Relaxed structures: Cmcm HfSi2(010) on I-42m Cu2ZnGeSe4(001)

5 cells of HfSi2(010) on 2 of Cu2ZnGeSe4(001), with [201] along [110]; the film is strained by −3.3% and −3.6% in the plane and +3.5% along its normal. The learned potential PET-MAD placed the film on the substrate, for up to three pairs of terminations. DFT then relaxed up to 6 Å on each side of the interface, with the rest of the substrate held and the rest of the film rigid, and the same atoms of each slab alone.

The interface (16 Cu, 8 Ge, 20 Hf, 32 Se, 40 Si and 8 Zn atoms), relaxed in r2SCAN+rVV10:
124
Lattice="5.5615 5.5615 0 -5.5615 5.5615 0 0 0 50.4" pbc="T T F"
Cu -2.785 5.577 7.691
Cu 2.776 5.577 7.691
Se -1.16 1.509 7.88
Se 1.171 4.062 7.881
Se -1.16 7.07 7.88
Se 1.171 9.623 7.881
Zn 2.779 2.779 9.292
Zn 2.779 8.341 9.292
Ge -0.001 5.56 9.352
Ge 5.56 5.56 9.352
Se -1.377 4.201 10.79
Se 4.185 4.201 10.79
Se -4.187 6.922 10.79
Se 1.375 6.922 10.79
Cu 0 2.781 12.132
Cu -2.781 5.562 12.132
Cu 2.781 5.562 12.132
Cu 0 8.342 12.132
Se -1.417 1.417 13.476
Se -4.144 4.144 13.476
Se 1.417 4.144 13.476
Se -1.417 6.979 13.476
Zn 0 0 14.916
Ge -2.781 2.781 14.916
Ge 2.781 2.781 14.916
Zn 0 5.562 14.916
Se 1.417 1.417 16.355
Se -1.417 4.144 16.355
Se 4.144 4.144 16.355
Se 1.417 6.979 16.355
Cu 0 2.781 17.7
Cu -2.781 5.562 17.7
Cu 2.781 5.562 17.7
Cu 0 8.342 17.7
Se -1.364 1.364 19.044
Se -4.198 4.198 19.044
Se 1.363 4.198 19.044
Se -1.364 6.925 19.044
Ge 0 0 20.484
Zn -2.781 2.781 20.484
Zn 2.781 2.781 20.484
Ge 0 5.562 20.484
Se 1.363 1.364 21.923
Se -1.363 4.198 21.923
Se 4.198 4.198 21.923
Se 1.363 6.925 21.923
Cu -2.915 5.432 23.224
Cu 0.069 2.848 23.295
Cu 2.904 5.683 23.25
Cu -0.109 8.221 23.263
Se 1.617 4.171 24.589
Se -1.485 6.773 24.586
Se 1.249 9.663 24.588
Se -1.464 1.615 24.653
Zn -0.059 0.112 25.913
Zn 0.153 5.568 25.985
Ge -2.623 8.301 26.099
Ge -2.801 3.097 26.297
Se 0.644 7.505 27.486
Se -0.043 3.85 27.803
Se 3.718 5.387 27.808
Se -3.884 5.514 27.907
Cu 1.671 2.282 28.086
Cu -1.427 8.57 28.279
Hf 2.032 4.409 29.859
Hf 5.352 5.467 29.916
Hf -1.299 3.289 29.99
Hf -2.466 6.552 30.035
Hf 0.874 7.707 30.034
Si 3.117 6.634 30.725
Si -1.351 8.809 30.731
Si 0.908 2.158 30.751
Si -3.541 4.319 30.78
Si -0.207 5.502 30.751
Si 0.338 3.826 32.274
Si 3.672 4.938 32.266
Si -4.118 6.03 32.281
Si -0.766 7.159 32.296
Si 2.555 8.251 32.343
Hf -0.769 1.593 33.16
Hf 2.558 2.708 33.151
Hf -1.886 4.931 33.162
Hf 1.452 6.034 33.173
Hf 0.326 9.382 33.178
Si 0.892 2.149 35.304
Si -1.333 3.261 35.303
Si -3.557 4.374 35.304
Si 2.004 4.373 35.303
Si -0.22 5.486 35.304
Si 5.341 5.486 35.303
Si -2.445 6.598 35.303
Si 3.117 6.599 35.304
Si 0.892 7.71 35.303
Si -1.332 8.823 35.304
Hf 0.336 3.816 37.439
Hf 3.673 4.928 37.439
Hf -4.113 6.041 37.439
Hf -0.776 7.153 37.439
Hf 2.561 8.265 37.439
Si -0.776 1.591 38.29
Si 2.561 2.704 38.29
Si -1.888 4.928 38.29
Si 1.449 6.041 38.29
Si 0.336 9.378 38.29
Si -1.335 3.26 39.849
Si 2.002 4.373 39.849
Si 5.339 5.485 39.849
Si -2.447 6.597 39.849
Si 0.89 7.71 39.849
Hf 0.889 2.149 40.606
Hf -3.56 4.374 40.606
Hf -0.223 5.486 40.606
Hf 3.114 6.598 40.606
Hf -1.335 8.823 40.606
Si -0.774 1.595 42.794
Si 2.562 2.708 42.794
Si 0.337 3.816 42.8
Si -1.887 4.932 42.794
Si 3.674 4.929 42.8
Si -4.112 6.041 42.8
Si 1.45 6.045 42.794
Si -0.775 7.153 42.8
Si 2.561 8.266 42.8
Si 0.338 9.381 42.794

The strained slab of Cmcm HfSi2(010) alone (20 Hf and 40 Si atoms), relaxed in r2SCAN+rVV10:
60
Lattice="5.5615 5.5615 0 -5.5615 5.5615 0 0 0 28" pbc="T T F"
Si -1.337 8.81 6.97
Hf 2.124 4.262 8.245
Hf 5.244 5.33 8.249
Hf 0.763 7.796 8.244
Hf -1.336 3.248 8.348
Hf -2.357 6.729 8.251
Si 0.873 2.077 8.775
Si -3.547 4.421 8.766
Si -0.168 5.475 8.903
Si 3.055 6.583 8.904
Si 3.686 4.782 10.314
Si -0.799 7.277 10.315
Si 0.338 3.759 10.427
Si -4.118 6.028 10.415
Si 2.549 8.301 10.425
Hf -0.801 1.541 11.3
Hf 2.54 2.676 11.345
Hf -1.873 4.956 11.3
Hf 1.444 6.03 11.292
Hf 0.346 9.382 11.345
Si 0.888 2.137 13.448
Si -1.337 3.248 13.447
Si -3.562 4.361 13.448
Si 1.999 4.361 13.447
Si -0.225 5.473 13.448
Si 5.336 5.473 13.447
Si -2.45 6.585 13.447
Si 3.112 6.586 13.448
Si 0.887 7.698 13.447
Si -1.337 8.81 13.448
Hf 0.331 3.803 15.583
Hf 3.668 4.916 15.583
Hf -4.118 6.028 15.583
Hf -0.781 7.14 15.583
Hf 2.556 8.253 15.583
Si -0.781 1.579 16.434
Si 2.556 2.691 16.434
Si -1.893 4.916 16.434
Si 1.444 6.028 16.434
Si 0.332 9.365 16.434
Si -1.34 3.248 17.994
Si 1.997 4.36 17.994
Si 5.334 5.472 17.994
Si -2.452 6.584 17.994
Si 0.885 7.697 17.994
Hf 0.885 2.136 18.75
Hf -3.565 4.361 18.75
Hf -0.228 5.473 18.75
Hf 3.109 6.585 18.75
Hf -1.34 8.81 18.75
Si -0.779 1.583 20.938
Si 2.558 2.695 20.938
Si 0.332 3.804 20.944
Si -1.892 4.919 20.938
Si 3.669 4.916 20.944
Si -4.117 6.028 20.944
Si 1.445 6.032 20.938
Si -0.78 7.14 20.944
Si 2.557 8.253 20.944
Si 0.333 9.369 20.938

The interface (16 Cu, 8 Ge, 20 Hf, 32 Se, 40 Si and 8 Zn atoms), relaxed in r2SCAN+rVV10:
124
Lattice="5.5615 5.5615 0 -5.5615 5.5615 0 0 0 50.4" pbc="T T F"
Cu -2.785 5.577 7.282
Cu 2.776 5.577 7.282
Se -1.16 1.509 7.471
Se 1.171 4.062 7.472
Se -1.16 7.07 7.471
Se 1.171 9.623 7.472
Zn 2.779 2.779 8.883
Ge -0.001 5.56 8.943
Ge 5.56 5.56 8.943
Zn 2.779 8.341 8.883
Se -1.377 4.201 10.381
Se 4.185 4.201 10.381
Se -4.187 6.922 10.381
Se 1.375 6.922 10.381
Cu 0 2.781 11.723
Cu -2.781 5.562 11.723
Cu 2.781 5.562 11.723
Cu 0 8.342 11.723
Se -1.417 1.417 13.068
Se -4.144 4.144 13.068
Se 1.417 4.144 13.068
Se -1.417 6.979 13.068
Zn 0 0 14.507
Ge -2.781 2.781 14.507
Ge 2.781 2.781 14.507
Zn 0 5.562 14.507
Se 1.417 1.417 15.946
Se -1.417 4.144 15.946
Se 4.144 4.144 15.946
Se 1.417 6.979 15.946
Cu 0 2.781 17.291
Cu -2.781 5.562 17.291
Cu 2.781 5.562 17.291
Cu 0 8.342 17.291
Se -1.364 1.364 18.636
Se -4.198 4.198 18.636
Se 1.363 4.198 18.636
Se -1.364 6.925 18.636
Ge 0 0 20.075
Zn -2.781 2.781 20.075
Zn 2.781 2.781 20.075
Ge 0 5.562 20.075
Se 1.363 1.364 21.514
Se -1.363 4.198 21.514
Se 4.198 4.198 21.514
Se 1.363 6.925 21.514
Cu -0.001 8.341 22.838
Cu -0.002 2.779 22.87
Cu -2.781 5.561 22.856
Cu 2.78 5.561 22.851
Se 1.413 4.157 24.204
Se -1.363 6.939 24.177
Se 4.144 6.966 24.206
Se 1.362 9.744 24.175
Ge -2.781 2.838 25.591
Ge -2.783 8.286 25.589
Zn 0.03 0.056 25.699
Zn -0.036 5.498 25.699
Se -1.516 4.171 27.11
Se 4.013 4.182 27.088
Se -4.043 6.944 27.104
Se 1.543 6.94 27.094
Cu -0.017 8.333 28.239
Cu -0.006 2.766 28.304
Si -0.596 0.991 29.602
Si 0.583 4.538 29.609
Si 1.685 7.746 29.681
Si -1.697 8.903 29.71
Si -2.786 5.545 30.061
Hf 1.641 2.24 30.666
Hf -1.658 3.288 30.666
Hf 2.776 5.546 30.74
Hf -0.545 6.653 30.721
Hf 0.534 10 30.723
Si -0.007 2.764 32.809
Si -3.34 3.87 32.816
Si 2.223 3.877 32.81
Si -1.125 4.983 32.811
Si 4.441 4.993 32.833
Si -4.449 6.106 32.811
Si 1.108 6.097 32.833
Si -2.234 7.22 32.816
Si 3.325 7.213 32.811
Si -0.006 8.326 32.817
Hf -0.563 1.096 34.966
Hf 0.55 4.433 34.966
Hf -2.787 5.545 34.966
Hf 1.662 7.77 34.966
Hf -1.675 8.882 34.966
Si 1.662 2.208 35.817
Si -1.675 3.321 35.817
Si 2.774 5.545 35.817
Si -0.563 6.658 35.817
Si 0.549 9.995 35.817
Si -0.006 2.766 37.372
Si -3.343 3.878 37.372
Si 4.443 4.99 37.372
Si 1.107 6.103 37.372
Si -2.23 7.215 37.372
Hf 2.219 3.878 38.217
Hf -1.118 4.99 38.217
Hf -4.455 6.102 38.217
Hf 3.331 7.215 38.217
Hf -0.005 8.327 38.217
Si -0.562 1.102 40.344
Si 1.659 2.213 40.341
Si -1.678 3.326 40.341
Si 0.55 4.439 40.344
Si -2.787 5.552 40.344
Si 2.771 5.55 40.341
Si -0.566 6.663 40.341
Si 1.662 7.776 40.344
Si -1.674 8.888 40.344
Si 0.547 10 40.341
Hf -0.011 2.77 42.446
Hf -3.347 3.883 42.446
Hf 4.439 4.995 42.446
Hf 1.102 6.107 42.446
Hf -2.235 7.22 42.446
Si 2.214 3.882 43.217
Si -1.123 4.994 43.217
Si -4.46 6.107 43.217
Si 3.326 7.219 43.217
Si -0.011 8.331 43.217

The strained slab of Cmcm HfSi2(010) alone (20 Hf and 40 Si atoms), relaxed in r2SCAN+rVV10:
60
Lattice="5.5615 5.5615 0 -5.5615 5.5615 0 0 0 26.88" pbc="T T F"
Si -0.563 1.095 6.801
Si 0.55 4.428 6.801
Si -2.787 5.542 6.777
Si 1.66 7.765 6.797
Si -1.673 8.88 6.799
Hf 1.665 2.203 7.566
Hf -1.678 3.32 7.566
Hf 2.774 5.542 7.568
Hf -0.565 6.653 7.565
Hf 0.553 9.993 7.565
Si -0.006 2.761 9.685
Si -3.344 3.873 9.687
Si 2.218 3.872 9.678
Si -1.119 4.984 9.679
Si 4.444 4.986 9.685
Si -4.456 6.098 9.679
Si 1.105 6.098 9.685
Si -2.23 7.21 9.687
Si 3.33 7.211 9.679
Si -0.007 8.322 9.678
Hf -0.562 1.093 11.824
Hf 0.55 4.43 11.824
Hf -2.787 5.542 11.824
Hf 1.662 7.766 11.824
Hf -1.674 8.879 11.824
Si 1.662 2.205 12.674
Si -1.675 3.318 12.674
Si 2.774 5.542 12.674
Si -0.562 6.655 12.674
Si 0.55 9.991 12.674
Si -0.005 2.763 14.23
Si -3.342 3.875 14.23
Si 4.444 4.987 14.23
Si 1.107 6.099 14.23
Si -2.23 7.212 14.23
Hf 2.22 3.874 15.074
Hf -1.117 4.987 15.074
Hf -4.454 6.099 15.074
Hf 3.332 7.211 15.074
Hf -0.005 8.324 15.074
Si -0.562 1.099 17.202
Si 1.659 2.21 17.198
Si -1.678 3.323 17.198
Si 0.551 4.436 17.202
Si -2.786 5.548 17.202
Si 2.772 5.547 17.198
Si -0.565 6.66 17.198
Si 1.663 7.773 17.202
Si -1.674 8.885 17.202
Si 0.547 9.996 17.198
Hf -0.01 2.767 19.303
Hf -3.347 3.88 19.303
Hf 4.439 4.992 19.303
Hf 1.102 6.104 19.303
Hf -2.235 7.217 19.303
Si 2.214 3.879 20.075
Si -1.123 4.991 20.075
Si -4.46 6.104 20.075
Si 3.326 7.216 20.075
Si -0.011 8.328 20.075

The interface (16 Cu, 8 Ge, 20 Hf, 32 Se, 40 Si and 8 Zn atoms), relaxed in r2SCAN+rVV10:
124
Lattice="5.5615 5.5615 0 -5.5615 5.5615 0 0 0 50.4" pbc="T T F"
Cu -2.785 5.577 7.475
Cu 2.776 5.577 7.475
Se -1.16 1.509 7.664
Se 1.171 4.062 7.665
Se -1.16 7.07 7.664
Se 1.171 9.623 7.665
Zn 2.779 2.779 9.076
Ge -0.001 5.56 9.136
Ge 5.56 5.56 9.136
Zn 2.779 8.341 9.076
Se -1.377 4.201 10.574
Se 4.185 4.201 10.574
Se -4.187 6.922 10.574
Se 1.375 6.922 10.574
Cu 0 2.781 11.916
Cu -2.781 5.562 11.916
Cu 2.781 5.562 11.916
Cu 0 8.342 11.916
Se -1.417 1.417 13.26
Se -4.144 4.144 13.26
Se 1.417 4.144 13.26
Se -1.417 6.979 13.26
Zn 0 0 14.7
Ge -2.781 2.781 14.7
Ge 2.781 2.781 14.7
Zn 0 5.562 14.7
Se 1.417 1.417 16.139
Se -1.417 4.144 16.139
Se 4.144 4.144 16.139
Se 1.417 6.979 16.139
Cu 0 2.781 17.484
Cu -2.781 5.562 17.484
Cu 2.781 5.562 17.484
Cu 0 8.342 17.484
Se -1.364 1.364 18.828
Se -4.198 4.198 18.828
Se 1.363 4.198 18.828
Se -1.364 6.925 18.828
Ge 0 0 20.268
Zn -2.781 2.781 20.268
Zn 2.781 2.781 20.268
Ge 0 5.562 20.268
Se 1.363 1.364 21.707
Se -1.363 4.198 21.707
Se 4.198 4.198 21.707
Se 1.363 6.925 21.707
Cu -2.781 5.561 23.047
Cu 2.78 5.56 23.044
Cu -0.003 2.779 23.081
Cu -0.001 8.342 23.05
Se 1.433 4.152 24.402
Se -1.407 6.969 24.379
Se 4.12 6.973 24.405
Se 1.402 9.718 24.379
Ge -2.748 8.345 25.835
Ge 2.736 8.338 25.839
Zn -0.003 0.005 25.857
Zn -0.003 5.558 25.858
Se -1.507 4.174 27.235
Se -4.058 6.946 27.234
Se 4.107 4.185 27.304
Se 1.427 6.955 27.313
Cu -0.004 2.784 28.565
Cu -0.026 8.351 28.771
Si -0.663 1.101 30.227
Si 0.599 4.479 30.221
Si 2.753 5.564 30.329
Si -0.652 6.615 30.338
Si 0.597 10.085 30.346
Si 1.625 2.234 30.372
Si -1.698 3.346 30.383
Si 1.704 7.861 30.439
Si -1.765 8.843 30.431
Si -2.808 5.559 30.454
Hf -0.033 2.786 32.515
Hf 4.431 5.012 32.505
Hf 1.07 6.124 32.503
Hf -3.39 3.925 32.625
Hf -2.234 7.208 32.609
Si 2.2 3.901 33.337
Si 3.3 7.232 33.342
Si -1.133 4.995 33.374
Si -4.491 6.142 33.376
Si -0.032 8.347 33.365
Si -0.596 1.119 34.904
Si 0.535 4.453 34.901
Si -2.811 5.568 34.903
Si 1.638 7.785 34.893
Si -1.701 8.911 34.892
Hf 1.638 2.23 35.738
Hf -1.699 3.343 35.738
Hf 2.75 5.567 35.738
Hf -0.587 6.679 35.738
Hf 0.526 10.016 35.738
Si -0.03 2.785 37.873
Si -3.367 3.897 37.873
Si 2.195 3.898 37.874
Si -1.142 5.01 37.874
Si 4.419 5.01 37.873
Si -4.479 6.122 37.874
Si 1.082 6.122 37.873
Si -2.255 7.234 37.873
Si 3.307 7.234 37.874
Si -0.03 8.347 37.874
Hf -0.588 1.115 39.98
Hf 0.525 4.452 39.98
Hf -2.812 5.564 39.98
Hf 1.637 7.789 39.98
Hf -1.7 8.901 39.98
Si 1.636 2.227 40.898
Si -1.701 3.339 40.898
Si 2.748 5.564 40.898
Si -0.588 6.676 40.898
Si 0.524 10.013 40.898
Si -0.034 2.783 42.65
Si -3.371 3.895 42.65
Si 4.415 5.008 42.65
Si 1.079 6.12 42.65
Si -2.258 7.232 42.65
Hf 2.191 3.897 42.945
Hf -1.146 5.009 42.945
Hf -4.482 6.121 42.945
Hf 3.304 7.234 42.945
Hf -0.033 8.346 42.945

The strained slab of Cmcm HfSi2(010) alone (20 Hf and 40 Si atoms), relaxed in r2SCAN+rVV10:
60
Lattice="5.5615 5.5615 0 -5.5615 5.5615 0 0 0 25.6" pbc="T T F"
Si -0.59 1.117 6.531
Si 1.634 2.23 6.459
Si -1.703 3.341 6.457
Si 0.521 4.454 6.53
Si -2.815 5.566 6.529
Si 2.747 5.567 6.459
Si -0.59 6.679 6.457
Si 1.633 7.791 6.529
Si -1.702 8.904 6.53
Si 0.522 10.016 6.459
Hf -0.034 2.786 8.73
Hf -3.371 3.898 8.729
Hf 4.415 5.01 8.73
Hf 1.078 6.123 8.729
Hf -2.259 7.235 8.729
Si 2.191 3.898 9.475
Si -1.146 5.01 9.475
Si -4.483 6.123 9.475
Si 3.303 7.235 9.475
Si -0.034 8.347 9.475
Si -0.591 1.118 11.027
Si 0.521 4.455 11.027
Si -2.816 5.567 11.027
Si 1.633 7.792 11.028
Si -1.703 8.904 11.027
Hf 1.633 2.23 11.87
Hf -1.703 3.342 11.87
Hf 2.746 5.567 11.87
Hf -0.591 6.679 11.87
Hf 0.521 10.016 11.87
Si -0.035 2.785 14.005
Si -3.372 3.897 14.005
Si 2.19 3.897 14.006
Si -1.147 5.01 14.006
Si 4.414 5.009 14.005
Si -4.484 6.122 14.006
Si 1.078 6.122 14.005
Si -2.259 7.234 14.005
Si 3.303 7.234 14.006
Si -0.034 8.347 14.006
Hf -0.592 1.115 16.112
Hf 0.52 4.452 16.112
Hf -2.817 5.564 16.112
Hf 1.632 7.788 16.112
Hf -1.705 8.901 16.112
Si 1.632 2.226 17.03
Si -1.705 3.339 17.03
Si 2.744 5.563 17.03
Si -0.593 6.676 17.03
Si 0.519 10.013 17.03
Si -0.038 2.783 18.782
Si -3.375 3.895 18.782
Si 4.411 5.007 18.782
Si 1.074 6.12 18.782
Si -2.263 7.232 18.782
Hf 2.187 3.896 19.077
Hf -1.15 5.009 19.077
Hf -4.487 6.121 19.077
Hf 3.299 7.233 19.077
Hf -0.038 8.346 19.077
